Relaxed structures: amorphous SiO2/HfO2 with an oxide layer of 75% Nb and 25% P

Each slab has the added oxide between SiO2 below and HfO2 above. Learned potentials melted, quenched and relaxed it. DFT then relaxed only its middle, for up to 12 steps.

A slab (Hf24Nb6O116P2Si24), relaxed in r2SCAN:
172
Lattice="10.5 0 0 0 10.5 0 0 0 30" pbc="T T F"
O 3.78 10.468 5.205
O 1.109 0.936 5.284
O 9.047 0.356 5.494
O 6.567 9.819 5.464
O 8.426 7.992 5.622
Si 2.573 0.771 5.964
Si 8.095 9.594 5.996
Si 10.237 1.318 6.119
O 10.096 2.97 6.129
O 6.473 6.124 6.121
Si 5.128 10.182 6.129
O 3.135 2.263 6.303
O 8.878 5.301 6.368
Si 7.968 6.648 6.478
O 5.051 3.951 6.648
O 5.435 1.147 6.811
O 4.681 8.892 7.014
Si 4.541 2.48 7.099
Si 9.962 4.317 7.091
Si 5.628 5.337 7.271
O 0.673 5.413 7.37
O 2.347 10.496 7.4
O 8.275 9.634 7.608
O 10.433 0.871 7.673
O 2.32 7.533 7.789
O 4.578 6.407 7.879
O 7.896 7.128 8.047
Si 3.906 7.888 8.028
Si 0.96 6.769 8.264
O 10.276 7.886 8.252
Si 1.273 0.52 8.504
O 9.624 3.639 8.538
O 6.603 4.826 8.47
Si 8.754 8.41 8.56
O 4.354 2.448 8.705
O 1.8 1.894 9.17
Si 3.11 2.69 9.679
O 2.779 4.264 9.656
O 3.985 8.147 9.653
O 1.035 9.934 9.68
O 1.073 6.409 9.803
Si 6.944 5.156 10.005
O 8.466 8.972 10.03
Si 9.653 3.854 10.158
O 8.521 4.992 10.388
O 6.579 6.675 10.43
Si 1.851 5.227 10.558
O 9.16 2.46 10.799
O 0.555 4.27 10.942
O 6.071 4.153 10.96
O 3.484 2.16 11.156
Si 3.564 7.62 11.165
Si 1.143 9.618 11.282
O 2.947 6.096 11.406
O 2.355 8.608 11.616
Si 8.609 9.336 11.607
O 10.213 9.118 11.885
O 8.235 0.377 12.042
O 1.52 0.524 11.985
Si 6.45 7.131 11.987
O 4.913 7.698 12.098
Si 8.651 1.958 12.258
O 7.564 8.291 12.332
Si 2.725 1.495 12.406
Si 6.348 4.154 12.572
O 7.474 2.972 12.796
O 6.724 5.759 12.877
O 3.845 0.647 13.245
O 9.891 2.086 13.28
O 2.068 2.649 13.33
O 5.071 3.828 13.512
Si 0.638 2.601 14.156
O 3.448 8.947 14.734
O 0.451 4.08 14.76
O 6.254 10.251 14.827
O 2.807 5.218 14.892
Nb 4.395 0.256 14.982
Nb 4.126 4.036 15.215
O 0.925 1.528 15.354
O 8.503 9.062 15.389
O 4.354 1.995 15.481
O 6.273 8.011 15.798
P 7.073 9.351 15.838
O 5.518 5.018 16.019
O 1.255 8.982 15.967
P 2.76 8.812 16.115
O 8.829 2.088 16.302
O 0.327 6.485 16.301
Nb 1.246 4.888 16.357
Hf 9.971 8.307 16.723
O 3.383 10.164 16.732
O 2.988 3.755 16.848
O 3.169 7.553 16.856
Nb 10.351 1.613 16.96
Nb 6.393 6.425 16.989
O 8.225 6.993 17.211
O 7.008 10.065 17.168
O 0.34 3.571 17.291
O 9.805 10.268 17.523
O 5.53 7.175 18.312
O 1.739 5.479 18.499
O 1.617 1.592 18.596
O 7.041 5.199 18.592
O 9.994 7.967 18.687
O 4.211 1.821 18.825
O 7.026 1.926 18.785
O 1.892 8.862 18.808
Hf 8.132 0.193 18.918
O 9.501 1.895 18.893
Hf 3.01 3.493 18.92
O 4.175 5.173 18.881
O 9.482 5.251 19.027
Hf 3.153 7.141 19.008
O 4.346 8.992 19.071
Hf 3.046 0.071 19.18
Hf 8.245 3.535 19.273
Nb 8.364 6.882 19.313
O 7.626 8.684 19.256
Hf 0.444 1.73 20.344
Hf 5.605 1.811 20.333
Hf 5.566 5.239 20.338
Hf 0.562 5.319 20.288
Hf 0.53 8.775 20.324
O 1.569 3.534 20.363
Hf 5.828 8.705 20.358
O 6.735 0.075 20.451
O 1.692 7.02 20.538
O 6.82 3.603 20.649
O 6.945 6.809 20.644
O 9.559 10.436 20.574
O 1.608 0.054 20.668
O 4.275 3.523 20.778
O 9.562 3.47 20.832
O 4.377 7.013 20.768
O 9.604 7.031 20.847
O 4.255 0.204 20.858
O 0.218 1.775 22.457
O 5.471 1.775 22.463
O 0.221 5.271 22.456
O 5.47 5.277 22.464
O 0.22 8.772 22.457
O 5.474 8.772 22.462
O 2.946 1.778 22.66
O 8.191 1.776 22.651
O 2.944 5.279 22.658
O 8.193 5.279 22.651
O 2.943 8.78 22.659
O 8.195 8.776 22.651
Hf 9.308 0.028 22.939
Hf 4.06 3.53 22.948
Hf 9.308 3.527 22.937
Hf 4.057 7.03 22.95
Hf 9.309 7.027 22.938
Hf 4.059 0.028 22.951
Hf 1.472 1.777 24.044
Hf 6.725 1.775 24.045
Hf 1.471 5.275 24.044
Hf 6.727 5.277 24.045
Hf 1.47 8.776 24.045
Hf 6.727 8.774 24.045
O 0.179 0.026 24.413
O 5.433 0.026 24.42
O 0.178 3.527 24.412
O 5.432 3.529 24.42
O 0.178 7.027 24.413
O 5.431 7.032 24.42
O 2.619 0.028 24.474
O 7.874 0.026 24.467
O 2.62 3.527 24.472
O 7.872 3.527 24.464
O 2.617 7.027 24.473
O 7.875 7.025 24.468

A slab (Hf24Nb6O116P2Si24), relaxed in r2SCAN:
172
Lattice="10.5 0 0 0 10.5 0 0 0 30" pbc="T T F"
O 0.8 4.905 5.276
O 2.121 7.28 5.26
O 0.813 2.128 5.621
O 10.127 7.461 5.631
O 3.674 9.359 5.565
O 4.831 1.484 5.67
O 3.021 3.514 5.737
Si 0.868 6.426 5.844
O 6.137 9.443 5.9
Si 1.425 3.586 6.024
O 0.05 10.174 6.034
Si 4.831 10.38 6.144
Si 3.241 7.932 6.232
Si 4.372 2.923 6.425
O 5.405 4.219 6.41
O 4.287 6.705 6.416
Si 9.913 8.779 6.585
O 6.742 6.724 6.653
Si 0.687 0.964 6.771
O 8.355 8.876 6.814
Si 6.857 8.357 6.896
Si 5.452 5.758 7.023
O 2.126 0.716 7.514
O 1.055 6.288 7.462
O 1.073 3.748 7.6
O 2.691 8.242 7.749
O 4.603 10.493 7.736
O 10.264 1.556 7.995
O 4.023 2.496 7.968
O 0.096 8.623 8.047
Si 3.498 0.993 8.366
Si 1.317 7.613 8.352
O 6.269 8.581 8.382
O 5.309 5.519 8.63
Si 0.381 2.865 8.754
O 9.635 3.659 9.388
O 3.285 0.573 9.908
O 1.489 2.627 9.887
O 1.301 7.347 9.919
Si 6.488 8.468 10.012
Si 5.024 5.815 10.164
O 7.95 7.86 10.438
O 3.457 5.709 10.478
O 5.458 7.331 10.558
O 6.256 9.91 10.783
Si 9.288 3.918 10.935
O 5.791 4.603 10.914
O 9.221 5.521 11.092
O 7.916 3.189 11.304
Si 2.787 0.164 11.408
Si 1.162 7.872 11.444
Si 1.402 2.808 11.502
O 1.845 9.347 11.497
Si 8.748 6.998 11.568
O 5.714 2.005 11.784
Si 6.437 3.462 11.822
O 10.36 3.133 11.867
O 10.094 7.85 11.89
Si 5.695 0.362 12.006
O 2.177 4.096 12.014
Si 2.905 5.523 11.991
O 1.962 1.404 12.055
O 4.151 10.436 12.256
O 1.942 6.779 12.354
O 7.738 6.667 12.827
O 4.152 5.424 12.995
O 6.574 4.164 13.338
O 6.561 0.121 13.371
Si 7.419 5.509 13.932
O 3.267 3.041 14.312
O 0.112 9.359 14.495
O 8.808 5.011 14.581
O 9.108 1.041 14.764
O 1.27 1.447 14.75
Nb 4.594 4.679 14.76
Si 0.056 0.372 15.118
Nb 7.312 0.406 15.103
O 6.363 5.989 15.095
P 2.345 2.421 15.368
O 3.267 5.544 15.54
O 8.953 7.329 15.879
O 7.513 9.312 15.881
O 0.714 6.355 16.05
O 6.056 1.197 16.141
O 1.56 3.553 16.053
O 5.144 3.604 16.136
O 2.134 8.474 16.195
Nb 9.547 5.415 16.332
O 5.192 8.12 16.34
Nb 0.133 8.409 16.262
O 3.148 1.629 16.389
O 9.33 3.371 16.471
O 0.142 10.348 16.663
Hf 7.033 7.49 16.856
Hf 2.086 5.127 17.23
Nb 3.625 8.458 17.247
O 8.484 1.273 17.499
Hf 4.785 2.136 17.557
P 9.388 2.505 17.711
O 8.344 5.8 17.709
O 3.631 6.436 17.763
O 3.921 10.174 17.945
O 0.223 5.012 18.041
O 10.198 8.227 18.11
O 3.377 3.789 18.171
O 0.248 2.157 18.308
O 6.059 6.575 18.549
O 7.009 8.847 18.487
O 5.864 3.909 18.623
O 8.776 3.274 18.947
O 6.172 1.396 18.966
O 2.687 8.366 19.029
Hf 7.739 0.172 19.119
Nb 4.624 5.341 19.077
O 3.708 1.695 19.417
O 9.742 0.013 19.6
O 2.599 5.327 19.738
Hf 9.504 5.274 19.688
Hf 2.946 10.35 19.835
Hf 9.863 8.51 20.128
Hf 2.615 3.178 20.183
O 8.351 6.928 20.167
Hf 6.503 7.765 20.232
Hf 6.601 2.952 20.279
O 0.45 6.688 20.324
Hf 10.099 1.914 20.408
O 1.521 1.371 20.542
O 4.604 6.712 20.537
O 0.605 3.875 20.625
Hf 2.422 7.177 20.569
O 8.028 1.534 20.681
O 4.565 3.964 20.748
O 7.942 4.378 20.833
O 1.222 9.177 20.815
O 7.864 9.306 20.784
O 4.459 9.552 20.792
O 2.756 2.881 22.401
O 6.253 2.882 22.403
O 9.755 2.877 22.405
O 2.755 8.129 22.417
O 6.253 8.13 22.418
O 9.754 8.126 22.416
O 9.756 0.15 22.61
O 2.755 0.155 22.605
O 6.258 0.155 22.607
O 2.755 5.407 22.602
O 6.26 5.407 22.607
O 9.757 5.405 22.603
Hf 1.006 4.292 22.887
Hf 4.506 4.295 22.887
Hf 8.008 4.293 22.891
Hf 1.007 9.54 22.901
Hf 4.506 9.542 22.901
Hf 8.005 9.54 22.903
Hf 2.757 1.631 23.987
Hf 6.256 1.631 23.988
Hf 9.757 1.626 23.989
Hf 2.756 6.874 23.997
Hf 6.258 6.876 23.998
Hf 9.758 6.873 23.997
O 1.006 0.483 24.419
O 4.506 0.484 24.418
O 8.006 0.481 24.423
O 1.009 2.921 24.358
O 4.502 2.923 24.358
O 8.002 2.919 24.36
O 1.005 5.727 24.418
O 4.506 5.728 24.417
O 8.011 5.726 24.421
O 1.006 8.168 24.373
O 4.505 8.168 24.373
O 8.001 8.167 24.374

A slab (Hf24Nb6O116P2Si24), relaxed in r2SCAN:
172
Lattice="10.5 0 0 0 10.5 0 0 0 30" pbc="T T F"
O 8.537 1.519 5.321
O 7.318 6.586 5.423
O 7.627 9.33 5.357
O 8.149 4.062 5.596
O 9.685 7.836 5.553
O 0.241 3.421 5.664
O 1.026 5.926 5.827
Si 9.214 2.897 5.98
O 5.529 4.662 5.968
Si 8.112 7.9 5.987
Si 7.677 0.293 6.052
O 2.837 4.144 6.215
Si 7.079 5.138 6.157
Si 0.442 7.311 6.406
O 6.146 0.677 6.485
Si 1.261 4.443 6.465
O 1.574 8.473 6.672
Si 4.309 4.074 6.893
O 4.557 2.524 7.206
O 8.451 0.153 7.469
O 9.367 2.627 7.578
O 7.882 7.853 7.608
O 7.405 5.312 7.749
Si 5.653 1.527 7.804
O 10.353 6.924 7.856
O 3.285 7.091 7.969
O 0.984 4.418 8.084
Si 2.449 8.462 8.055
Si 8.473 1.536 8.338
O 4.376 4.827 8.328
O 7.002 2.208 8.408
O 3.362 9.729 8.403
Si 7.291 6.694 8.597
O 5.745 7.101 8.746
Si 4.351 6.326 8.904
O 5.197 0.728 9.095
Si 0.006 7.685 9.333
O 1.48 8.33 9.344
O 2.008 2.476 9.567
Si 1.178 3.881 9.583
O 9.518 8.917 9.712
Si 4.111 10.25 9.713
O 8.974 1.041 9.776
O 7.871 6.499 10.058
O 2.06 4.936 10.428
O 10.433 3.57 10.547
O 4.256 6.083 10.521
O 10.356 6.582 10.511
Si 8.786 10.106 10.523
O 4.732 9.044 10.551
O 7.228 9.707 10.699
O 3.279 0.618 10.778
Si 2.891 2.155 10.879
O 4.021 3.319 11.021
Si 3.465 4.868 11.226
Si 8.939 6.274 11.244
Si 5.963 9.22 11.585
O 8.801 4.812 11.9
O 9.375 10.417 11.989
Si 10.07 3.83 12.123
O 2.001 2.256 12.289
O 6.171 7.815 12.299
O 8.687 7.298 12.458
O 9.72 2.431 12.832
O 3.293 5.044 12.826
O 5.583 10.248 12.771
Si 8.947 1.029 13.086
O 7.388 1.444 13.139
O 0.656 4.62 13.076
Si 7.308 7.304 13.319
O 3.703 1.042 13.597
P 2.351 1.694 13.708
O 6.755 5.876 13.774
O 5.622 3.113 13.864
Nb 5.7 1.19 14.007
O 1.255 0.801 14.189
Nb 2.113 4.957 14.335
O 9.228 0.301 14.497
O 7.576 8.333 14.538
O 2.489 2.916 14.701
Nb 6.551 4.374 14.945
O 8.564 4.561 14.918
O 2.672 6.533 14.951
O 6.645 0.234 15.466
O 0.571 5.034 15.75
Hf 10.458 0.658 15.879
O 4.784 1.676 15.89
O 10.259 2.608 15.922
Si 9.708 4.107 15.898
O 5.282 5.209 15.909
O 5.543 7.777 16.163
Nb 6.896 8.899 16.217
O 7.075 3.112 16.391
O 3.255 8.754 16.449
O 0.79 9.353 16.523
O 2.947 4.574 16.564
O 2.282 0.715 16.656
Hf 3.914 6.661 16.764
Hf 3.258 2.553 16.903
P 2.214 9.664 17.043
Hf 6.377 1.486 17.179
O 8.719 0.766 17.309
O 8.285 8.254 17.267
O 9.443 4.578 17.476
Hf 1.315 4.992 17.779
O 6.025 9.969 17.954
O 1.66 2.966 18.16
O 2.349 6.612 18.172
O 4.772 2.528 18.299
O 5.041 6.326 18.403
O 2.36 9.648 18.553
O 10.369 6.411 18.83
O 10.278 9.932 18.881
Hf 9.181 8.158 19.036
Nb 8.942 0.902 19.181
O 9.564 2.739 19.168
O 7.072 1.544 19.309
Nb 8.834 4.842 19.273
O 7.09 4.236 19.638
O 7.892 6.599 19.607
O 1.739 4.695 19.948
O 7.962 9.651 19.894
Hf 5.977 9.901 20.009
Hf 5.6 2.844 20.137
Hf 5.89 6.221 20.075
Hf 0.98 2.778 20.186
O 2.176 1.261 20.346
Hf 1.351 9.948 20.317
Hf 1.379 6.695 20.351
O 5.321 8.123 20.585
O 4.961 1.017 20.727
O 4.787 4.597 20.734
O 2.428 8.25 20.707
O 10.171 1.014 20.776
O 9.842 4.62 20.777
O 10.329 8.1 20.756
O 0.873 2.851 22.391
O 6.12 2.856 22.371
O 0.871 6.356 22.394
O 6.118 6.36 22.373
O 0.872 9.858 22.393
O 6.118 9.867 22.369
O 3.591 2.858 22.575
O 8.845 2.853 22.579
O 3.589 6.36 22.571
O 8.846 6.356 22.581
O 3.589 9.859 22.573
O 8.845 9.855 22.577
Hf 4.708 1.109 22.854
Hf 9.963 1.104 22.873
Hf 4.707 4.609 22.854
Hf 9.96 4.604 22.876
Hf 4.706 8.111 22.852
Hf 9.961 8.107 22.876
Hf 2.127 2.855 23.973
Hf 7.368 2.854 23.96
Hf 2.127 6.357 23.974
Hf 7.368 6.357 23.96
Hf 2.127 9.857 23.974
Hf 7.369 9.858 23.958
O 6.076 1.113 24.33
O 6.075 4.611 24.327
O 6.076 8.116 24.323
O 0.832 1.109 24.351
O 3.276 1.106 24.391
O 8.518 1.103 24.392
O 0.83 4.606 24.35
O 3.275 4.608 24.389
O 8.514 4.604 24.391
O 0.832 8.108 24.351
O 3.276 8.107 24.39
O 8.516 8.107 24.393

A slab (Hf24Nb6O116P2Si24), relaxed in r2SCAN:
172
Lattice="10.5 0 0 0 10.5 0 0 0 30" pbc="T T F"
O 0.289 7.352 5.269
O 8.168 8.371 5.268
O 7.539 0.433 5.428
O 5.524 9.154 5.399
O 8.546 5.795 5.477
O 2.95 8.216 5.474
O 7.878 3.098 5.803
Si 9.219 7.242 5.802
Si 7.068 9.426 5.869
O 3.415 0.221 6.13
Si 4.06 9.236 6.128
O 9.895 1.526 6.196
O 10.325 4.081 6.174
Si 1.636 7.568 6.195
Si 8.265 1.59 6.304
O 1.94 2.366 6.323
Si 8.732 4.411 6.296
Si 0.412 2.685 6.739
O 2.099 6.208 6.968
Si 2.875 1.327 7.173
O 9.375 7.399 7.419
O 1.203 8.597 7.385
O 7.112 9.356 7.501
O 4.313 8.902 7.68
O 4.19 2.051 7.819
O 8.316 4.594 7.839
O 7.849 1.303 7.883
O 9.588 9.929 8.133
Si 10.303 8.498 8.183
O 1.874 0.763 8.363
O 0.317 2.795 8.368
O 5.764 4.244 8.368
O 3.12 4.274 8.393
Si 2.657 5.803 8.443
Si 8.041 10.284 8.469
Si 4.426 3.384 8.722
O 3.954 6.67 8.899
Si 7.245 4.216 9.008
Si 4.077 8.29 9.121
Si 0.935 1.672 9.343
O 1.477 5.922 9.538
O 10.465 8.057 9.724
O 2.732 8.91 9.809
O 7.191 2.849 9.95
O 7.533 5.43 10.01
O 7.832 9.986 10.05
O 5.273 8.838 10.052
O 10.29 0.921 10.27
O 4.614 3.133 10.32
Si 0.656 6.85 10.567
O 1.781 2.068 10.715
Si 5.946 2.435 10.948
O 5.455 0.894 11.038
O 9.965 5.961 11.231
Si 8.335 6.05 11.24
O 7.937 7.585 11.237
Si 2.405 8.981 11.407
Si 5.21 9.812 11.371
Si 7.892 9.173 11.483
Si 0.773 1.074 11.592
O 1.679 7.534 11.65
O 1.411 10.137 11.916
O 3.824 9.378 12.112
O 6.487 9.444 12.246
O 6.463 2.997 12.413
O 7.811 5.183 12.521
O 9.021 9.544 12.566
O 0.187 1.724 12.94
P 6.792 4.274 13.29
O 5.478 5.01 13.436
O 0.239 7.848 13.895
O 2.306 5.893 14.054
O 7.45 8.022 14.299
Nb 9.256 8.841 14.436
Si 0.209 1.442 14.531
O 7.494 3.905 14.565
Si 0.959 6.568 14.666
Nb 3.959 5.267 14.848
O 10.245 5.546 14.83
O 5.163 7.054 14.847
O 9.711 0.161 14.916
O 3.809 3.577 14.917
O 1.696 1.249 15.105
P 6.126 8.17 15.122
O 5.505 9.552 15.061
O 9.9 2.51 15.438
Hf 9.149 4.395 16.03
O 1.516 7.33 16.008
O 9.217 8.365 16.244
O 6.566 8.116 16.633
O 4.038 0.569 16.718
O 7.299 0.17 16.821
O 3.597 5.652 16.767
Hf 8.995 1.157 16.96
Nb 2.311 1.266 16.97
O 7.825 5.593 17.131
Nb 5.539 9.997 17.211
O 0.473 0.398 17.263
O 8.203 2.948 17.292
O 2.564 2.986 17.332
O 0.06 4.542 17.383
O 4.185 8.479 17.397
Nb 2.697 7.433 17.451
O 5.307 3.484 17.576
Hf 8.189 7.543 17.856
Hf 6.889 4.125 18.377
O 1.664 8.596 18.458
Hf 3.755 4.28 18.587
O 5.585 0.215 18.908
O 9.267 0.931 18.948
O 2.193 0.812 18.981
O 2.399 6.187 19.007
O 9.364 6.309 19.067
O 5.457 5.41 19.246
O 6.73 7.939 19.179
O 9.291 8.805 19.211
Hf 0.368 4.848 19.28
Hf 0.424 10.099 19.266
O 1.984 3.713 19.764
O 7.114 2.844 19.947
O 4.26 2.837 19.987
O 9.658 3.659 20.148
O 3.909 8.347 20.395
Hf 5.681 1.433 20.514
Hf 5.717 6.937 20.535
Hf 2.445 1.943 20.616
Hf 8.946 1.934 20.633
Nb 2.42 7.405 20.708
Hf 9.446 7.402 20.716
O 0.804 8.577 20.847
O 0.442 0.917 20.989
O 0.504 6.062 21.086
O 7.444 0.632 21.205
O 3.922 0.674 21.22
O 3.8 6.006 21.207
O 7.546 6.325 21.169
O 2.215 1.958 22.786
O 5.711 1.955 22.784
O 9.214 1.953 22.784
O 2.207 7.206 22.78
O 5.714 7.204 22.782
O 9.216 7.203 22.782
O 2.212 4.68 22.975
O 5.714 4.678 22.976
O 9.213 4.675 22.971
O 2.214 9.932 22.977
O 5.713 9.928 22.974
O 9.214 9.927 22.973
Hf 0.464 0.548 23.267
Hf 3.964 0.548 23.268
Hf 7.464 0.545 23.267
Hf 0.462 5.797 23.264
Hf 3.963 5.795 23.264
Hf 7.465 5.795 23.265
Hf 2.213 3.212 24.369
Hf 5.713 3.21 24.367
Hf 9.213 3.211 24.366
Hf 2.212 8.46 24.364
Hf 5.713 8.461 24.364
Hf 9.213 8.46 24.365
O 0.464 1.92 24.74
O 3.964 1.921 24.741
O 7.463 1.919 24.736
O 0.463 7.169 24.738
O 3.959 7.17 24.731
O 7.465 7.169 24.734
O 0.461 4.362 24.793
O 3.962 4.362 24.794
O 7.465 4.361 24.794
O 0.462 9.611 24.794
O 3.964 9.611 24.794
O 7.462 9.61 24.793

A slab (Hf24Nb6O116P2Si24), relaxed in r2SCAN:
172
Lattice="10.5 0 0 0 10.5 0 0 0 30" pbc="T T F"
O 8.62 4.161 5.215
O 5.714 4.137 5.407
O 0.747 5.16 5.373
O 2.702 7.331 5.5
O 5.277 7.773 5.687
O 3.892 2.138 5.835
O 7.341 6.293 5.824
Si 7.195 4.681 5.885
Si 10.064 4.243 6.035
O 3.81 9.864 6.012
O 3.202 4.806 6.123
Si 2.022 5.938 6.09
Si 4.367 3.67 6.258
Si 3.845 8.242 6.255
O 0.061 2.708 6.384
Si 6.628 7.547 6.541
O 7.486 8.92 6.473
O 9.301 0.423 6.653
Si 3.911 0.792 6.793
Si 8.727 9.537 7.304
O 7.202 4.192 7.423
O 9.757 8.275 7.386
Si 9.943 1.676 7.508
O 9.688 4.899 7.486
O 1.394 6.51 7.472
O 2.667 0.768 7.803
O 5.21 1.019 7.789
O 4.679 3.568 7.847
O 3.847 7.892 7.859
O 6.277 7.185 8.107
Si 0.535 7.675 8.193
Si 8.517 4.153 8.343
O 1.433 8.998 8.437
O 8.979 2.593 8.46
O 0.371 0.977 8.639
Si 1.675 0.043 8.841
Si 5.148 2.332 8.775
O 8.257 10.079 8.755
Si 4.896 7.31 8.965
O 6.553 3.027 9.373
O 10.423 6.882 9.433
O 4.332 5.923 9.572
O 8.48 4.989 9.727
O 4.935 8.392 10.213
O 4.97 1.63 10.29
Si 9.365 6.157 10.393
Si 8.407 10.338 10.357
O 1.913 10.387 10.457
O 7.909 1.323 10.71
Si 6.531 2.149 10.738
O 9.885 9.936 10.891
O 2.065 5.465 11.039
Si 3.663 5.601 11.019
O 8.486 7.35 10.964
O 7.346 9.544 11.304
O 1.124 7.979 11.537
Si 0.875 9.591 11.47
O 4.416 4.331 11.621
O 10.17 5.642 11.678
Si 4.9 8.049 11.816
Si 1.077 6.394 11.97
O 3.829 6.873 11.991
Si 7.674 8.162 12.049
O 6.514 2.88 12.159
O 6.308 7.351 12.177
Si 5.321 3.735 12.82
O 1.035 10.111 12.988
O 4.572 9.068 13.062
O 8.379 8.43 13.503
O 1.246 6.257 13.563
O 4.371 2.74 13.656
O 5.997 4.866 13.751
Si 4.521 8.342 14.543
O 1.161 2.03 14.563
O 3.35 7.25 14.593
O 2.992 0.412 14.731
O 5.924 7.498 14.699
Nb 1.044 0.078 14.841
O 9.57 10.13 14.828
Nb 3.023 2.284 14.888
P 8.346 9.228 14.882
O 2.59 4.386 15.099
O 7.036 9.989 15.12
Nb 2.027 6.048 15.287
Nb 6.389 5.778 15.396
O 8.286 5.346 15.583
O 1.558 9.066 15.93
O 8.35 8.242 16.045
O 4.495 9.095 16.002
O 0.215 5.841 16.09
O 5.161 4.844 16.31
O 9.711 3.56 16.48
P 9.47 5.072 16.544
O 3.657 2.288 16.593
O 0.644 0.944 16.769
Hf 6.449 8.917 16.925
O 2.942 6.617 17.093
O 6.284 6.899 17.115
O 8.482 1.256 17.389
Hf 2.877 8.693 17.413
O 5.739 0.348 17.775
Nb 10.34 2.183 17.78
O 9.112 5.527 17.943
Hf 4.715 5.922 18.109
O 2.989 0.024 18.315
O 1.182 3.368 18.264
Hf 4.151 1.747 18.424
O 4.683 8.184 18.563
O 7.653 9.379 18.562
Nb 7.319 0.966 18.729
O 3.971 3.91 18.772
O 6.432 4.881 18.819
O 1.642 8.548 19.087
O 8.664 2.976 19.214
O 5.877 2.156 19.533
O 0.298 1.313 19.676
Hf 8.12 5.422 19.714
O 1.822 5.773 19.944
O 2.895 1.766 20.057
Hf 1.912 3.804 20.116
O 7.182 7.153 20.117
Hf 1.954 10.454 20.092
O 4.734 6.139 20.205
O 9.69 6.976 20.248
O 8.329 0.52 20.307
Hf 5.321 4.008 20.41
Hf 8.498 8.753 20.382
Hf 1.08 7.401 20.631
Hf 5.218 8.036 20.574
Hf 9.354 2.216 20.825
O 3.435 9.286 21.045
O 0.043 3.874 21.064
O 0.094 9.373 21.056
O 3.516 4.09 21.25
O 7.218 4.256 21.156
O 6.735 9.305 21.181
O 1.729 2.785 22.759
O 5.227 2.79 22.757
O 8.736 2.785 22.759
O 1.732 8.034 22.767
O 5.231 8.038 22.765
O 8.74 8.033 22.768
O 1.728 0.062 22.962
O 5.229 0.064 22.956
O 8.732 0.06 22.961
O 1.73 5.312 22.96
O 5.232 5.316 22.952
O 8.732 5.313 22.957
Hf 3.481 4.202 23.241
Hf 6.98 4.203 23.24
Hf 10.481 4.2 23.245
Hf 3.478 9.45 23.249
Hf 6.979 9.451 23.249
Hf 10.481 9.448 23.253
Hf 1.728 1.539 24.347
Hf 5.228 1.54 24.341
Hf 8.73 1.537 24.345
Hf 5.233 6.786 24.347
Hf 1.731 6.785 24.351
Hf 8.734 6.784 24.35
O 3.478 2.835 24.715
O 6.977 2.833 24.711
O 10.479 2.833 24.721
O 3.48 8.082 24.723
O 6.982 8.082 24.721
O 10.484 8.08 24.73
O 3.479 0.394 24.771
O 6.977 0.393 24.769
O 10.478 0.392 24.775
O 3.485 5.639 24.769
O 6.981 5.64 24.768
O 10.48 5.638 24.773
